Relaxed structures from a DFT study of cyclo[CH(CH2CH3)CH2CH2CH2CH2CH2] adsorbed on Ru(10-11)

They can include metastable forms and reference structures, such as a clean host or a free molecule. Learned potentials proposed many of the starting structures, and made any amorphous part.

A slab (C8H16Ru56), relaxed in rev-vdW-DF2 with the first 28 atoms held:
80
Lattice="9.7555 0 0 -4.8777 9.4871 0 0 0 25" pbc="T T F"
Ru 3.493 0 6
Ru 8.371 1.355 6
Ru 3.493 2.711 6
Ru -1.385 4.066 6
Ru 3.493 5.421 6
Ru -1.385 6.777 6
Ru 3.493 8.132 6
Ru 0.866 0 6.343
Ru 5.743 1.355 6.343
Ru 0.866 2.711 6.343
Ru 5.744 4.066 6.343
Ru 0.866 5.421 6.343
Ru 5.744 6.777 6.343
Ru 0.866 8.132 6.343
Ru 7.241 0 8.058
Ru 2.363 1.355 8.058
Ru 7.241 2.711 8.058
Ru 2.363 4.066 8.058
Ru -2.515 5.421 8.058
Ru 2.363 6.777 8.058
Ru -2.515 8.132 8.058
Ru 4.614 0 8.401
Ru -0.264 1.355 8.401
Ru 4.614 2.711 8.401
Ru -0.264 4.066 8.401
Ru 4.614 5.421 8.401
Ru -0.264 6.777 8.401
Ru 4.614 8.132 8.401
Ru 1.224 0.009 10.153
Ru 6.1 1.361 10.156
Ru 1.224 2.718 10.153
Ru 6.101 4.076 10.152
Ru 1.224 5.429 10.153
Ru 6.11 6.786 10.16
Ru 1.229 8.142 10.155
Ru 8.353 0.007 10.489
Ru 3.482 1.359 10.489
Ru 8.348 2.715 10.492
Ru 3.478 4.072 10.485
Ru -1.403 5.423 10.486
Ru 3.48 6.784 10.491
Ru -1.395 8.14 10.488
Ru 0.137 1.361 12.148
Ru 5.007 2.724 12.144
Ru 0.135 4.069 12.148
Ru 0.143 6.769 12.133
Ru 5.018 8.144 12.144
Ru 5.007 0.005 12.159
Ru 5.01 5.43 12.15
Ru 2.338 0.018 12.425
Ru 7.231 1.375 12.443
Ru 2.344 2.719 12.432
Ru 7.218 4.08 12.428
Ru 2.346 5.415 12.428
Ru -2.523 6.789 12.443
Ru 2.366 8.124 12.442
H 0.162 8.943 14.414
H 7.001 1.194 14.546
H -1.659 7.023 14.567
H 2.593 8.11 14.589
H 2.883 0.002 15.3
H 4.79 1.651 15.52
C 0.079 8.975 15.541
C -1.932 7.347 15.602
C 6.894 1.144 15.669
H 0.721 6.9 15.655
H -3.027 7.306 15.692
C 2.474 8.159 15.711
H 8.856 0.234 15.843
C -1.4 8.751 15.877
C 5.424 0.878 15.987
H 7.206 2.138 16.026
H 3.133 7.358 16.084
C 1.015 7.881 16.062
C 7.822 0.046 16.177
H -1.502 6.589 16.273
H -1.567 8.999 16.942
H 5.277 0.964 17.082
H 0.914 7.815 17.164
H 7.83 0.065 17.283

A slab (C8H16Ru56), relaxed in rev-vdW-DF2 with the first 28 atoms held:
80
Lattice="9.7555 0 0 -4.8777 9.4871 0 0 0 25" pbc="T T F"
Ru 3.493 0 6
Ru 8.371 1.355 6
Ru 3.493 2.711 6
Ru -1.385 4.066 6
Ru 3.493 5.421 6
Ru -1.385 6.777 6
Ru 3.493 8.132 6
Ru 0.866 0 6.343
Ru 5.743 1.355 6.343
Ru 0.866 2.711 6.343
Ru 5.744 4.066 6.343
Ru 0.866 5.421 6.343
Ru 5.744 6.777 6.343
Ru 0.866 8.132 6.343
Ru 7.241 0 8.058
Ru 2.363 1.355 8.058
Ru 7.241 2.711 8.058
Ru 2.363 4.066 8.058
Ru -2.515 5.421 8.058
Ru 2.363 6.777 8.058
Ru -2.515 8.132 8.058
Ru 4.614 0 8.401
Ru -0.264 1.355 8.401
Ru 4.614 2.711 8.401
Ru -0.264 4.066 8.401
Ru 4.614 5.421 8.401
Ru -0.264 6.777 8.401
Ru 4.614 8.132 8.401
Ru 1.227 0.01 10.154
Ru 6.104 1.364 10.154
Ru 1.227 2.718 10.153
Ru 6.103 4.075 10.153
Ru 1.224 5.43 10.154
Ru 6.103 6.785 10.152
Ru 1.229 8.142 10.157
Ru 8.352 0.006 10.49
Ru 3.484 1.361 10.487
Ru 8.352 2.716 10.49
Ru 3.481 4.074 10.487
Ru -1.403 5.426 10.489
Ru 3.476 6.784 10.488
Ru -1.396 8.136 10.488
Ru 5.006 0.007 12.147
Ru 0.145 1.36 12.144
Ru 5.004 2.719 12.145
Ru 0.142 4.071 12.145
Ru 5.008 5.434 12.147
Ru 0.133 6.779 12.147
Ru 5.021 8.14 12.143
Ru 2.35 0.009 12.433
Ru 7.231 1.365 12.44
Ru 2.351 2.717 12.432
Ru 7.226 4.083 12.442
Ru 2.345 5.421 12.43
Ru -2.532 6.791 12.429
Ru 2.353 8.131 12.446
H 7.45 1.427 14.508
H 7.264 4.017 14.539
H 2.847 8.402 14.553
H -0.196 2.874 14.908
H 5.552 0.114 15.36
H 5.433 2.567 15.363
C 7.245 1.408 15.631
H 1.758 7.431 15.602
C 2.399 8.322 15.579
C 7.085 3.946 15.653
C 6.503 0.103 15.922
C 6.375 2.628 15.938
H 6.439 4.807 15.885
H 9.262 0.676 15.98
C -0.438 2.841 15.99
H -0.808 4.983 16.044
H 3.261 8.149 16.24
C 8.62 1.514 16.298
C -1.311 4.046 16.336
H 0.528 2.894 16.519
H 6.233 0.087 16.995
H 6.098 2.596 17.01
H 8.477 1.411 17.392
H -1.466 4.093 17.431

A slab (C8H16Ru56), relaxed in rev-vdW-DF2 with the first 28 atoms held:
80
Lattice="9.7555 0 0 -4.8777 9.4871 0 0 0 25" pbc="T T F"
Ru 3.493 0 6
Ru 8.371 1.355 6
Ru 3.493 2.711 6
Ru -1.385 4.066 6
Ru 3.493 5.421 6
Ru -1.385 6.777 6
Ru 3.493 8.132 6
Ru 0.866 0 6.343
Ru 5.743 1.355 6.343
Ru 0.866 2.711 6.343
Ru 5.744 4.066 6.343
Ru 0.866 5.421 6.343
Ru 5.744 6.777 6.343
Ru 0.866 8.132 6.343
Ru 7.241 0 8.058
Ru 2.363 1.355 8.058
Ru 7.241 2.711 8.058
Ru 2.363 4.066 8.058
Ru -2.515 5.421 8.058
Ru 2.363 6.777 8.058
Ru -2.515 8.132 8.058
Ru 4.614 0 8.401
Ru -0.264 1.355 8.401
Ru 4.614 2.711 8.401
Ru -0.264 4.066 8.401
Ru 4.614 5.421 8.401
Ru -0.264 6.777 8.401
Ru 4.614 8.132 8.401
Ru 1.222 0.012 10.156
Ru 6.102 1.365 10.153
Ru 1.229 2.719 10.156
Ru 6.107 4.074 10.156
Ru 1.225 5.428 10.153
Ru 6.102 6.784 10.154
Ru 1.225 8.141 10.15
Ru 8.353 0.005 10.489
Ru 3.479 1.359 10.488
Ru 8.355 2.712 10.491
Ru 3.482 4.073 10.489
Ru -1.403 5.428 10.486
Ru 3.476 6.784 10.486
Ru -1.402 8.136 10.486
Ru 5.005 0.002 12.144
Ru 5.011 2.72 12.143
Ru 0.143 4.08 12.135
Ru 5.011 5.429 12.149
Ru 0.133 6.782 12.146
Ru 5.011 8.137 12.15
Ru 0.14 1.361 12.154
Ru 7.22 1.353 12.439
Ru 2.36 2.719 12.445
Ru 7.233 4.079 12.443
Ru 2.346 5.436 12.429
Ru -2.534 6.789 12.43
Ru 2.341 8.131 12.427
Ru -2.53 9.485 12.429
H 7.084 1.249 14.541
H -0.155 1.964 14.543
H 7.748 3.768 14.502
H 2.376 2.665 14.634
C 7.744 3.749 15.632
C 7.128 1.312 15.668
C -0.174 1.987 15.666
C 2.351 2.53 15.745
H 5.722 2.967 15.661
H 0.11 4.147 15.652
H 3.942 9.445 15.741
H 1.443 0.576 15.755
H -2.292 4.767 15.942
H 6.397 0.558 16
H 3.337 2.13 16.022
C 8.541 0.957 16.118
C 1.225 1.587 16.146
C 6.712 2.72 16.079
C -0.589 3.406 16.075
H 2.248 3.538 16.171
H 8.557 0.897 17.224
H 1.21 1.494 17.249
H 6.616 2.759 17.181
H -0.523 3.497 17.178

A slab (C8H16Ru56), relaxed in rev-vdW-DF2 with the first 28 atoms held:
80
Lattice="9.7555 0 0 -4.8777 9.4871 0 0 0 25" pbc="T T F"
Ru 3.493 0 6
Ru 8.371 1.355 6
Ru 3.493 2.711 6
Ru -1.385 4.066 6
Ru 3.493 5.421 6
Ru -1.385 6.777 6
Ru 3.493 8.132 6
Ru 0.866 0 6.343
Ru 5.743 1.355 6.343
Ru 0.866 2.711 6.343
Ru 5.744 4.066 6.343
Ru 0.866 5.421 6.343
Ru 5.744 6.777 6.343
Ru 0.866 8.132 6.343
Ru 7.241 0 8.058
Ru 2.363 1.355 8.058
Ru 7.241 2.711 8.058
Ru 2.363 4.066 8.058
Ru -2.515 5.421 8.058
Ru 2.363 6.777 8.058
Ru -2.515 8.132 8.058
Ru 4.614 0 8.401
Ru -0.264 1.355 8.401
Ru 4.614 2.711 8.401
Ru -0.264 4.066 8.401
Ru 4.614 5.421 8.401
Ru -0.264 6.777 8.401
Ru 4.614 8.132 8.401
Ru 1.225 0.009 10.153
Ru 6.104 1.364 10.153
Ru 1.227 2.72 10.154
Ru 6.105 4.075 10.154
Ru 1.225 5.43 10.153
Ru 6.105 6.784 10.154
Ru 1.228 8.141 10.155
Ru 8.354 0.005 10.488
Ru 3.476 1.363 10.489
Ru -1.395 2.715 10.489
Ru 3.474 4.074 10.489
Ru -1.394 5.426 10.488
Ru 3.474 6.779 10.489
Ru -1.396 8.14 10.487
Ru 5.01 0.011 12.149
Ru 0.134 1.355 12.146
Ru 5.021 2.719 12.143
Ru 5.022 5.427 12.145
Ru 0.128 6.787 12.146
Ru 5.021 8.135 12.142
Ru 0.128 4.073 12.152
Ru 7.224 1.369 12.43
Ru 2.355 2.706 12.441
Ru 7.225 4.074 12.431
Ru 2.352 5.432 12.441
Ru -2.528 6.783 12.434
Ru 2.35 8.15 12.441
Ru -2.532 9.486 12.43
H 2.534 2.8 14.516
H 2.535 5.407 14.505
H 2.41 7.968 14.628
H 0.297 4.132 14.809
H 4.415 4.109 15.426
H 4.466 6.578 15.392
C 2.655 2.856 15.639
C 2.687 5.401 15.636
C 2.842 7.973 15.662
H 3.547 8.814 15.712
H 3.221 1.948 15.899
H 0.699 1.968 15.926
C 0.5 4.132 15.904
H 0.722 6.285 15.919
C 3.45 4.116 15.962
C 3.521 6.642 15.96
C 1.262 2.857 16.259
C 1.286 5.398 16.252
H 1.993 8.184 16.328
H -0.488 4.147 16.392
H 3.684 4.121 17.045
H 3.795 6.607 17.031
H 1.363 2.779 17.358
H 1.393 5.48 17.352

A slab (C8H16Ru56), relaxed in rev-vdW-DF2 with the first 28 atoms held:
80
Lattice="9.7555 0 0 -4.8777 9.4871 0 0 0 25" pbc="T T F"
Ru 3.493 0 6
Ru 8.371 1.355 6
Ru 3.493 2.711 6
Ru -1.385 4.066 6
Ru 3.493 5.421 6
Ru -1.385 6.777 6
Ru 3.493 8.132 6
Ru 0.866 0 6.343
Ru 5.743 1.355 6.343
Ru 0.866 2.711 6.343
Ru 5.744 4.066 6.343
Ru 0.866 5.421 6.343
Ru 5.744 6.777 6.343
Ru 0.866 8.132 6.343
Ru 7.241 0 8.058
Ru 2.363 1.355 8.058
Ru 7.241 2.711 8.058
Ru 2.363 4.066 8.058
Ru -2.515 5.421 8.058
Ru 2.363 6.777 8.058
Ru -2.515 8.132 8.058
Ru 4.614 0 8.401
Ru -0.264 1.355 8.401
Ru 4.614 2.711 8.401
Ru -0.264 4.066 8.401
Ru 4.614 5.421 8.401
Ru -0.264 6.777 8.401
Ru 4.614 8.132 8.401
Ru 1.223 0.009 10.152
Ru 6.103 1.363 10.153
Ru 1.23 2.721 10.156
Ru 6.104 4.075 10.154
Ru 1.225 5.429 10.155
Ru 6.102 6.783 10.161
Ru 1.224 8.14 10.151
Ru 8.355 0.004 10.485
Ru 3.473 1.36 10.487
Ru -1.394 2.717 10.488
Ru 3.476 4.075 10.489
Ru -1.4 5.428 10.49
Ru 3.478 6.781 10.489
Ru -1.405 8.139 10.49
Ru 5.012 0.005 12.148
Ru 0.132 1.363 12.148
Ru 5.023 2.706 12.133
Ru 0.131 4.076 12.149
Ru 0.134 6.788 12.145
Ru 5.007 8.145 12.144
Ru 5.018 5.419 12.158
Ru 2.34 0.011 12.428
Ru 7.227 1.356 12.431
Ru 2.355 2.72 12.442
Ru 7.238 4.058 12.43
Ru 2.34 5.44 12.438
Ru -2.521 6.789 12.448
Ru 2.343 8.15 12.428
H 2.847 3.209 14.45
H 4.801 4.971 14.401
H -3.088 6.824 14.614
H 2.395 5.747 14.673
H 6.963 4.318 15.218
H 5.085 2.7 15.309
C 4.907 4.852 15.522
C 2.983 3.165 15.571
C -2.806 6.439 15.627
H -1.709 6.457 15.702
C 6.392 5.037 15.844
C 2.515 5.624 15.787
H 4.258 6.906 15.813
H 2.691 2.147 15.87
C 4.459 3.425 15.861
H 1.022 4.047 15.856
C 3.976 5.893 16.145
C 2.063 4.22 16.176
H 1.852 6.393 16.217
H -3.215 7.176 16.334
H 4.647 3.249 16.938
H 6.574 4.73 16.891
H 4.09 5.872 17.247
H 2.081 4.127 17.279
